Relaxed structures: amorphous C50Si22B15N13 at 3.073 g/cm³

A learned potential made each cell by melting and quenching, and DFT then relaxed it at 0 K.

A cell of the glass, at a fixed density (15 B, 50 C, 13 N and 22 Si atoms), relaxed in r2SCAN+rVV10:
100
Lattice="9.4519 0 0 0 9.4519 0 0 0 9.4519" pbc="T T T"
B 0.7 1.777 0.087
C 2.046 4.31 0.101
C 8.793 1.028 0.304
C 4.336 4.739 0.329
C 5.635 2.138 0.374
C 8.999 7.653 0.366
B 6.703 8.505 0.415
C 5.229 0.833 0.735
C 2.152 1.587 0.663
B 8.027 2.295 0.927
C 0.389 5.586 0.967
B 3.032 2.688 1.115
C 1.749 5.317 1.098
B 8.88 9.179 1.215
Si 2.143 9.355 1.263
Si 5.219 3.568 1.435
C 4.027 5.724 1.366
C 6.657 5.603 1.451
C 9.147 6.692 1.546
C 2.748 6.007 1.786
C 7.392 8.766 1.814
C 5.222 6.117 2.076
C 5.086 0.488 2.218
C 3.315 8.309 2.202
N 3.829 2.933 2.252
B 7.852 6.234 2.308
C 0.636 9.289 2.299
N 7.625 2.266 2.384
C 4.663 8.495 2.401
C 6.007 4.807 2.469
C 5.555 7.407 2.578
C 2.524 7.143 2.714
Si 6.888 0.757 2.763
Si 0.666 7.577 2.799
C 7.007 7.576 2.762
Si 4.167 1.661 3.343
N 0.658 2.701 3.321
Si 8.495 3.263 3.536
Si 0.993 0.995 3.628
C 8.263 5.103 3.582
B 6.741 4.883 3.842
C 2.682 1.417 4.318
N 2.785 4.538 4.317
N 7.189 0.21 4.443
C 9.328 7.317 4.392
Si 7.622 7.921 4.404
Si 1.87 3.097 4.465
B 0.024 5.725 4.515
Si 2.731 7.05 4.531
N 5.291 1.844 4.629
C 1.746 5.519 4.782
C 5.891 4.641 5.11
N 0.321 0.528 5.19
B 5.798 0.509 5.195
N 4.257 6.723 5.183
C 7.97 2.777 5.316
Si 4.149 4.997 5.298
N 2.302 8.428 5.384
Si 8.24 1.038 5.592
Si 6.172 2.918 5.623
Si 0.652 8.346 5.617
Si 5.111 8.122 5.751
Si 3.015 0.461 5.886
C 0.982 5.073 5.921
N 6.827 7.381 5.934
C 0.872 3.535 6.081
Si 6.65 5.64 6.429
C 8.706 3.449 6.485
B 9.411 5.878 6.642
N 3.714 4.474 6.875
B 6.146 0.761 6.973
C 8.243 4.897 7.035
C 0.105 7.407 7.045
C 1.449 2.685 7.116
C 7.708 0.355 7.16
C 2.524 1.705 7.245
C 4.127 8.818 7.22
C 5.637 2.382 7.34
Si 7.888 8.058 7.36
Si 3.855 2.95 7.641
C 8.658 2.644 7.797
N 5.686 6.042 7.827
C 5.219 9.379 7.893
Si 4.06 5.61 8.119
B 3.092 8.1 8.111
B 8.345 1.208 8.217
C 0.591 2.735 8.289
N 2.76 6.727 8.261
B 2.276 0.965 8.65
C 6.222 2.653 8.642
C 8.065 4.803 8.582
Si 1.04 7.458 8.604
C 0.879 3.995 8.922
C 2.064 8.95 8.872
B 7.653 3.274 8.953
Si 6.814 5.955 9.148
C 7.645 7.579 9.087
C 9.319 4.84 9.326
C 5.477 9.197 9.309
C 3.313 3.719 9.355

A cell of the glass, at a fixed density (15 B, 50 C, 13 N and 22 Si atoms), relaxed in r2SCAN+rVV10:
100
Lattice="9.4519 0 0 0 9.4519 0 0 0 9.4519" pbc="T T T"
C 8.802 1.673 0.209
Si 0.036 4.817 0.204
C 5.052 3.278 0.265
Si 5.51 8.763 0.313
B 8.633 7.3 0.589
B 1.272 8.573 0.583
N 5.908 7.107 0.718
C 2.934 2.102 0.798
C 6.528 3.09 0.776
N 8.184 5.889 0.806
Si 2.844 5.978 0.828
C 1.548 2.155 0.929
C 2.738 8.047 0.937
B 8.912 3.103 1.094
N 1.276 5.462 1.212
C 3.926 3.267 1.336
N 6.525 0.135 1.48
Si 8.252 0.429 1.474
C 9.442 8.254 1.455
Si 5.606 1.616 1.608
C 7.532 3.54 1.871
C 3.479 4.542 1.895
C 3.768 1.897 2.032
C 0.791 2.773 1.962
B 5.966 7.161 2.182
Si 7.889 5.297 2.443
B 3.278 7.803 2.386
Si 1.614 4.328 2.512
C 4.733 7.642 2.901
Si 0.506 7.253 2.97
C 8.37 1.313 3.142
C 7.366 2.61 3.052
Si 4.302 5.554 3.127
N 6.985 6.619 3.059
N 6.008 2.227 3.241
B 0.281 2.157 3.428
N 9.371 5.581 3.351
C 2.304 7.287 3.541
Si 3.153 1.581 3.827
N 5.535 4.807 4.009
C 8.375 2.674 4.095
C 2.937 5.973 4.205
C 5.015 8.252 4.312
C 9.43 8.326 4.347
Si 8.01 9.389 4.279
C 1.337 1.402 4.365
Si 5.242 3.219 4.421
B 1.171 9.333 4.362
C 6.318 8.927 4.535
N 3.565 3.078 4.594
Si 2.258 4.232 4.598
Si 6.425 6.094 4.692
C 2.399 8.471 4.725
B 3.844 9.27 4.812
Si 9.268 5.567 5.156
B 3.638 6.521 5.42
C 0.384 7.355 5.448
C 5.035 7.111 5.45
C 7.633 5.431 5.739
C 1.776 7.636 5.789
C 6.656 9.232 5.824
Si 7.68 2.44 5.856
N 5.956 2.716 5.867
C 0.982 4.333 5.924
C 7.91 0.593 6.04
C 4.253 0.65 6.095
Si 1.44 1.369 6.33
B 5.414 1.614 6.598
C 2.665 6.821 6.612
C 5.249 7.584 6.816
B 0.364 8.004 6.891
B 3.152 0.645 7.035
B 7.319 4.687 6.969
C 6.004 8.678 6.962
B 0.268 3.427 7.062
Si 1.995 5.209 7.193
C 8.632 9.421 7.161
C 8.193 3.42 7.332
C 0.651 9.45 7.381
N 3.3 3.995 7.483
C 1.183 2.567 7.949
B 2.725 2.776 7.952
N 6.254 5.139 7.962
C 9.424 6.976 7.961
Si 3.837 7.339 7.951
C 6.005 1.382 8.078
C 7.79 8.828 8.1
C 0.569 5.784 8.232
C 6.367 9.314 8.225
Si 4.682 4.54 8.422
C 2.898 0.288 8.531
C 8.158 7.53 8.591
Si 7.444 2.428 8.73
C 1.34 0.191 8.791
C 3.456 1.693 8.883
N 3.802 5.932 8.908
C 4.932 1.805 9.106
Si 6.886 6.278 9.074
C 0.788 1.626 9.175
C 3.657 8.631 9.287

A cell of the glass, at a fixed density (15 B, 50 C, 13 N and 22 Si atoms), relaxed in r2SCAN+rVV10:
100
Lattice="9.4519 0 0 0 9.4519 0 0 0 9.4519" pbc="T T T"
C 7.588 3.265 0
Si 1.425 3.302 0.059
Si 3.967 1.984 0.159
C 6.125 3.173 0.202
C 3.821 7.071 0.233
C 3.165 3.588 0.301
N 1.475 1.597 0.377
B 5.291 7.276 0.601
B 3.408 8.531 0.601
C 5.387 4.403 0.843
C 3.942 4.588 0.832
C 8.288 3.948 0.915
Si 0.57 8.374 1.069
Si 7.641 0.167 1.167
C 8.331 7.697 1.249
B 0.323 4.036 1.316
C 0.644 5.604 1.3
C 5.701 0.334 1.371
B 3.379 5.962 1.429
C 6.202 5.324 1.456
B 8.659 6.127 1.555
N 4.854 1.565 1.72
B 5.859 2.665 1.698
C 7.585 5.022 1.74
C 5.706 6.589 1.966
Si 1.338 1.431 2.11
C 1.872 6.139 2.072
C 1.702 7.654 2.238
C 2.961 8.598 2.15
C 0.231 0.054 2.517
C 0.731 3.092 2.55
C 4.344 6.486 2.614
C 8.386 0.656 2.745
B 8.023 7.416 2.861
C 2.646 0.391 3.049
Si 5.606 8.816 3.035
C 6.426 3.062 3.081
B 7.522 4.14 3.074
C 6.553 7.184 3.082
C 3.966 7.911 3.075
Si 4.086 1.451 3.393
C 0.877 8.332 3.384
Si 2.104 3.625 3.626
C 1.925 5.48 3.57
N 3.699 3.069 3.669
C 7.969 1.181 3.942
C 9.166 7.451 3.934
B 0.055 3.141 3.955
C 4.532 5.827 3.977
C 6.73 1.955 4.106
Si 5.045 4.02 4.103
C 5.602 0.838 4.331
C 8.408 4.219 4.312
C 1.95 9.026 4.254
B 5.901 6.633 4.394
Si 0.222 5.653 4.516
C 3.03 6.111 4.502
B 3.155 7.822 4.537
C 1.156 2.676 4.956
C 8.554 0.734 5.27
Si 1.046 0.823 5.366
Si 8.326 8.214 5.391
Si 7.277 3.294 5.634
N 5.579 3.731 5.72
C 6.598 7.187 5.676
C 5.573 0.266 5.777
B 5.349 8.043 5.876
C 3.744 8.022 6.114
N 0.778 5.504 6.2
Si 2.545 5.571 6.186
C 7.851 1.621 6.472
Si 1.693 2.875 6.639
C 4.416 9.236 6.588
N 3.01 3.98 6.817
N 9.315 8.21 6.826
C 6.657 0.695 6.857
N 1.745 1.16 6.968
N 7.665 4.688 7.016
C 2.932 7.111 7.129
Si 4.724 3.908 7.209
Si 6.603 6.04 7.174
Si 9.26 4.911 7.557
N 5 5.594 7.69
Si 1.104 7.379 7.778
Si 7.977 8.904 7.752
N 0.506 3.29 7.915
C 4.631 0.148 7.956
C 5.802 1.094 8.09
Si 8.48 2.139 8.245
B 3.952 6.584 8.214
C 7.225 7.332 8.379
C 5.333 2.527 8.474
Si 1.912 0.554 8.55
C 3.621 0.277 8.994
C 0.209 6.076 8.953
N 1.216 8.563 8.993
N 8.384 0.567 9.06
C 6.164 8.025 9.099
B 5.877 0.051 9.297
B 8.349 6.897 9.302

A cell of the glass, at a fixed density (15 B, 50 C, 13 N and 22 Si atoms), relaxed in r2SCAN+rVV10:
100
Lattice="9.4519 0 0 0 9.4519 0 0 0 9.4519" pbc="T T T"
C 6.741 0.001 0.069
C 9.092 8.885 0.095
C 7.21 4.056 0.275
C 2.958 9.263 0.41
B 2.041 8.01 0.565
C 4.415 9.292 0.899
B 1.69 2.114 1.004
Si 7.468 2.413 0.967
C 1.721 0.58 1.064
Si 8.302 6.451 1.093
C 4.604 3.614 1.231
C 6.513 6.58 1.229
C 9.124 8.087 1.359
Si 0.068 3.672 1.508
Si 6.116 4.767 1.505
N 2.578 5.71 1.603
B 7.089 0.104 1.757
C 1.122 7.92 1.833
Si 4.804 1.618 1.894
C 4.793 8.426 2.017
Si 3.191 4.21 2.138
C 1.712 3.096 2.193
B 6.163 7.734 2.228
C 8.521 9.164 2.209
N 9.13 5.36 2.315
C 6.609 1.499 2.361
C 1.454 9.274 2.447
Si 1.302 6.295 2.579
C 0.054 0.372 2.935
C 3.999 8.336 3.094
N 6.5 4.614 3.202
C 2.78 9.205 3.377
C 3.62 1.149 3.484
Si 2.125 2.169 3.703
Si 8.13 4.667 3.682
C 6.822 7.787 3.65
N 3.629 4.381 3.784
B 0.073 1.567 3.946
Si 7.058 1.903 4.095
B 8.112 8.611 4.09
C 8.662 2.937 4.219
N 1.44 6.059 4.224
C 4.52 7.846 4.31
Si 5.255 4.259 4.357
C 5.88 7.695 4.679
N 5.621 2.627 4.752
C 2.463 8.752 4.777
Si 2.326 4.772 4.863
N 7.512 0.453 4.991
C 1.013 1.276 5.101
C 9.23 8.225 5.12
Si 4.406 1.518 5.237
N 8.294 5.408 5.235
C 3.551 8.091 5.284
Si 0.193 6.539 5.383
C 1.814 2.501 5.506
B 1.196 9.164 5.545
C 9.153 3.319 5.613
N 5.461 5.227 5.724
C 1.025 3.785 5.85
B 8.515 9.235 5.955
B 6.283 7.852 6.21
C 3.015 2.293 6.295
B 6.7 0.067 6.373
Si 7 5.181 6.437
C 3.125 4.774 6.467
N 5.408 0.907 6.655
C 3.801 7.73 6.673
C 8.384 2.763 6.765
C 3.622 3.515 6.824
N 1.018 6.277 6.793
Si 4.361 5.977 6.875
C 7.196 3.382 7.031
B 1.531 4.809 7.007
C 6.726 6.806 7.319
Si 2.092 8.356 7.342
C 8.035 0.226 7.359
C 8.813 1.515 7.532
Si 4.542 9.151 7.637
Si 5.968 2.255 7.839
Si 2.792 2.001 8.141
C 4.345 3.13 8.067
B 7.84 7.259 8.238
B 0.762 6.264 8.288
C 2.962 0.245 8.397
C 0.326 1.479 8.511
C 1.473 4.835 8.574
C 7.935 8.814 8.644
C 4.45 5.696 8.741
C 8.737 6.127 8.809
N 1.832 7.306 8.805
B 8.465 4.574 8.989
C 1.122 2.572 9.063
C 0.481 3.926 9.141
Si 5.709 6.96 9.096
N 6.658 1.438 9.208
B 4.625 4.15 9.179
C 5.383 8.83 9.213
Si 2.732 5.795 9.333
C 0.563 0.377 9.438

A cell of the glass, at a fixed density (15 B, 50 C, 13 N and 22 Si atoms), relaxed in r2SCAN+rVV10:
100
Lattice="9.4519 0 0 0 9.4519 0 0 0 9.4519" pbc="T T T"
B 6.787 5.894 0.099
C 9.358 1.245 0.198
C 5.255 5.728 0.364
C 5.881 1.586 0.521
C 7.853 2.926 0.595
C 9.23 2.632 0.675
C 0.085 8.399 0.701
Si 2.195 6.787 0.776
B 6.811 0.388 0.911
Si 5.308 7.57 0.953
B 9.261 5.76 1.111
C 7.754 5.662 1.212
C 0.369 0.268 1.265
C 0.81 3.32 1.319
C 3.158 3.937 1.349
C 0.458 7.213 1.341
Si 2.287 0.389 1.478
Si 4.904 4.331 1.521
C 0.859 4.689 1.475
N 6.675 8.577 1.545
C 5.742 2.648 1.598
C 2.978 8.155 1.632
C 2.29 5.148 1.688
B 2.23 2.822 1.792
C 7.175 3.118 1.779
C 4.126 7.644 2.361
C 2.557 1.677 2.741
C 5.156 1.855 2.73
B 9.45 0.502 2.814
B 0.8 7.485 2.832
Si 7.202 5.573 2.916
C 3.958 1.305 3.026
C 5.373 5.053 3.08
C 2.619 5.584 3.147
Si 7.507 8.532 3.052
B 4.169 6.167 3.264
Si 8.088 3.013 3.411
N 9.327 1.808 3.493
C 1.577 6.477 3.612
C 4.258 8.34 3.626
C 0.066 8.66 3.598
N 7.128 7.07 3.728
B 6.204 1.547 3.781
N 8.441 4.64 3.752
C 3.995 0.141 3.907
N 6.867 0.31 4.009
Si 1.469 2.053 4.175
N 6.715 2.741 4.437
Si 5.629 4.082 4.569
C 4.282 7.158 4.556
N 1.343 3.662 4.714
Si 2.815 4.52 4.766
Si 0.07 4.771 5.038
C 1.159 6.359 4.981
Si 6.052 6.916 5.03
C 0.056 8.612 5.108
N 4.156 3.622 5.323
N 2.254 1.306 5.539
N 6.267 5.353 5.532
Si 3.649 0.37 5.609
Si 6.623 0.181 5.674
C 3.374 7.129 5.674
C 0.384 7.405 5.666
C 2.44 5.983 5.853
C 9.339 0.388 5.985
N 5.168 0.948 6.055
N 6.456 8.046 6.177
C 8.095 0.864 6.427
B 1.084 1.259 6.372
C 3.181 8.294 6.498
C 8.711 4.448 6.735
C 7.888 2.156 6.89
C 8.957 3.031 6.995
Si 4.486 3.267 6.997
Si 6.988 5.051 7.004
C 0.475 7.079 7.111
C 0.859 2.654 7.19
C 5.175 1.628 7.329
B 1.843 6.042 7.291
B 1.786 3.841 7.633
N 5.943 3.911 7.639
B 6.553 2.486 7.672
Si 1.778 8.272 7.717
B 3.947 7.547 7.805
Si 6.469 8.017 7.864
C 3.222 3.941 8.112
Si 0.239 5.217 8.092
C 7.25 6.405 8.157
B 8.712 6.968 8.187
Si 4.195 5.602 8.336
Si 1.327 1.025 8.425
C 2.631 6.711 8.489
C 7.827 9.104 8.551
C 4.892 8.419 8.762
Si 4.575 0.83 8.868
C 8.772 8.215 9.007
C 7.065 2.082 9.122
C 7.944 0.87 9.278
C 2.855 1.478 9.383
B 3.062 3.11 9.442

A cell of the glass, at a fixed density (15 B, 50 C, 13 N and 22 Si atoms), relaxed in r2SCAN+rVV10:
100
Lattice="9.4519 0 0 0 9.4519 0 0 0 9.4519" pbc="T T T"
B 0.058 7.336 0.007
C 6.927 2.139 0.112
Si 4.274 4.753 0.128
B 2.479 4.054 0.194
C 9.367 5.752 0.396
Si 3.051 0.39 0.476
B 8.863 8.915 0.479
B 5.551 9.143 0.458
C 5.689 1.254 0.603
B 0.11 2.651 0.795
C 7.817 5.454 0.78
C 3.136 8.079 0.817
B 5.387 6.73 1.036
C 7.014 6.782 1.031
C 8 2.794 1.187
C 1.259 3.695 1.22
C 4.627 8.133 1.451
Si 1.522 7.726 1.581
C 7.744 4.287 1.747
B 0.745 5.14 1.664
C 4.899 5.376 1.715
N 3.216 1.515 1.794
C 8.754 8.991 2.121
Si 4.838 1.411 2.307
Si 2.26 2.795 2.445
C 1.709 6.173 2.545
Si 7.944 7.272 2.49
Si 6.07 4.4 2.638
Si 7.289 2.019 2.729
N 5.689 2.752 2.825
C 8.826 4.555 2.756
Si 3.465 5.628 2.81
C 7.821 0.291 2.917
C 0.668 8.806 2.933
C 9.042 5.885 3.044
B 4.519 8.274 3.06
C 0.887 1.849 3.309
N 3.218 3.956 3.309
C 1.304 0.573 3.51
C 4.757 0.158 3.74
C 0.769 6.372 3.81
Si 9.23 3.157 3.903
N 4.242 6.96 3.871
N 6.348 5.081 4.213
C 7.403 7.628 4.212
C 0.684 7.864 4.184
C 7.596 9.167 4.223
N 7.686 2.622 4.291
B 2.418 0.083 4.616
Si 5.861 6.65 4.687
Si 3.518 3.712 4.938
N 1.96 8.17 4.889
C 8.649 8.262 4.915
C 5.319 0.408 5.085
Si 6.668 3.682 5.224
N 0.59 3.796 5.187
C 6.696 0.238 5.254
Si 1.044 5.383 5.368
N 5.057 3.396 5.699
Si 3.34 7.126 5.699
C 2.605 2.4 5.827
C 2.84 5.313 5.824
C 3.017 0.914 5.916
B 1.084 2.621 5.882
N 5.115 7.001 6.182
C 4.502 0.687 6.273
C 8.442 8.618 6.39
C 7.227 9.357 6.492
C 0.117 1.813 6.699
C 7.539 3.842 6.773
C 0.061 5.894 6.783
B 4.567 3.497 7.028
B 8.108 5.313 6.987
C 3.017 3.199 7.081
C 2.717 4.651 7.125
Si 1.995 0.01 7.247
B 9.445 0.279 7.213
B 8.299 2.492 7.305
N 2.857 7.904 7.286
C 5.116 0.785 7.54
Si 0.066 7.603 7.512
C 6.581 0.335 7.737
Si 5.722 7.09 7.763
C 0.223 2.799 8.041
C 7.325 6.225 8.057
N 5.073 3.911 8.286
Si 0.562 4.694 8.309
C 7.601 1.373 8.387
Si 6.715 3.559 8.384
C 2.364 5.204 8.41
Si 3.084 2.417 8.722
Si 3.029 7.014 8.715
C 6.345 8.596 8.667
C 8.889 0.581 8.761
C 1.841 1.065 8.843
C 4.559 1.123 8.917
C 7.366 5.148 8.941
N 4.666 6.411 8.955
C 0.474 1.659 9.11
B 7.523 7.564 9.174
